Relaxed structures from a DFT study of gaseous Ni(C2H4)(CO)2; name: dicarbonyl(ethylene)nickel

They can include metastable forms and fragments. An ion may have rearranged or come apart. Learned potentials proposed many of the starting structures.

The neutral form of Ni(C2H4)(CO)2 (4 C, 4 H, 1 Ni and 2 O atoms, singlet), relaxed in ωB97X-D3(BJ):
11
pbc="F F F"
Ni -0.515 0.337 -0.142
C 0.944 -0.507 0.952
C 1.105 -0.827 -0.391
H 1.542 0.274 1.411
H 0.505 -1.22 1.643
H 1.831 -0.301 -1.003
H 0.794 -1.795 -0.771
C -1.473 1.198 1.103
O -2.08 1.743 1.893
C -1.13 0.499 -1.817
O -1.522 0.601 -2.879

The cation of Ni(C2H4)(CO)2 (4 C, 4 H, 1 Ni and 2 O atoms, charge +1, doublet), relaxed in ωB97X-D3(BJ):
11
pbc="F F F"
Ni -0.501 0.157 -0.402
C 0.848 -1.146 0.832
C 1.622 -0.24 0.197
H 0.498 -0.983 1.847
H 0.656 -2.125 0.398
H 1.924 0.686 0.678
H 2.076 -0.464 -0.766
C -1.342 1.534 0.702
O -1.805 2.318 1.352
C -1.657 0.136 -1.969
O -2.32 0.128 -2.868

The anion of Ni(C2H4)(CO)2 (4 C, 4 H, 1 Ni and 2 O atoms, charge -1, doublet), relaxed in ωB97X-D3(BJ):
11
pbc="F F F"
Ni -0.223 -0.573 0.196
C 0.272 1.361 0.262
C 0.566 0.817 -1.002
H -0.611 1.981 0.397
H 1.068 1.54 0.979
H 1.591 0.566 -1.262
H -0.083 1.022 -1.848
C -0.658 -1.849 -0.947
O -0.865 -2.704 -1.712
C -0.429 -0.971 1.905
O -0.63 -1.19 3.032
